Relaxed point defects in NiFe3Si4 (R3)

Each is one defect in a periodic cell, named by the atoms that it adds and removes. Nearby atoms may have rearranged, and its site needn't be the most stable one. Unless it was free, the lattice is the bulk crystal's, which may come from another functional.

Ge in place of one Si atom (Fe27GeNi9Si35, net moment 19.5 μB), relaxed in r2SCAN:
72
Lattice="3.1189 -5.4021 -7.7014 3.1189 5.4021 -7.7014 6.2378 0 7.7014" pbc="T T T"
Ni 6.243 -0.003 -14.324
Si 5.639 -1.465 -12.411
Si 7.812 0.214 -12.412
Si 5.274 1.257 -12.41
Fe 7.127 -1.323 -10.643
Fe 4.658 -0.1 -10.648
Fe 6.95 1.431 -10.645
Si 5.278 -2.345 -9.845
Si 8.757 0.337 -9.845
Si 4.699 2.015 -9.844
Si 6.245 0.005 -8.963
Fe 4.65 -3.701 -8.075
Fe 6.95 -2.171 -8.075
Fe 4.034 0.492 -8.084
Fe 10.244 0.471 -8.077
Fe 7.768 1.695 -8.076
Fe 3.833 3.24 -8.077
Si 4.718 -1.588 -7.275
Si 8.393 -0.545 -7.278
Si 5.64 2.138 -7.279
Ni 6.25 0.005 -6.624
Si 6.242 -3.6 -6.395
Si 3.133 1.825 -6.394
Si 9.354 1.793 -6.392
Fe 4.006 -3.123 -5.512
Fe 7.771 -1.902 -5.508
Fe 3.846 -0.367 -5.495
Fe 10.066 -0.371 -5.509
Fe 7.125 2.278 -5.508
Fe 4.653 3.502 -5.507
Si 5.643 -1.465 -4.707
Si 7.811 0.212 -4.71
Si 5.275 1.262 -4.707
Ni 6.242 -3.599 -4.06
Ni 3.122 1.803 -4.059
Ni 9.358 1.801 -4.056
Si 3.125 -1.8 -3.826
Si 9.362 -1.8 -3.833
Si 6.24 3.603 -3.827
Fe 7.126 -1.321 -2.938
Fe 4.647 -0.099 -2.943
Fe 6.946 1.431 -2.94
Si 8.77 0.344 -2.163
Si 7.813 -3.39 -2.145
Si 5.272 -2.346 -2.145
Si 2.517 0.336 -2.141
Si 4.692 2.015 -2.144
Si 8.39 3.063 -2.145
Ni 3.125 -1.798 -1.493
Ni 9.372 -1.809 -1.516
Ni 6.238 3.606 -1.495
Si 6.221 0.007 -1.267
Fe 6.926 -2.198 -0.381
Fe 4.002 0.479 -0.376
Fe 7.769 1.723 -0.383
Si 8.751 -3.288 0.421
Si 4.686 -1.592 0.424
Si 2.155 -0.542 0.425
Ge 8.387 -0.549 0.42
Si 5.64 2.14 0.423
Si 7.812 3.818 0.425
Ni 6.203 0.009 1.084
Fe 7.757 -1.92 2.217
Fe 3.822 -0.37 2.194
Fe 7.128 2.274 2.193
Si 5.63 -1.466 2.996
Si 7.806 0.21 3.012
Si 5.272 1.258 2.992
Fe 7.124 -1.324 4.764
Fe 4.65 -0.101 4.758
Fe 6.946 1.43 4.763
Si 6.24 0.003 6.442
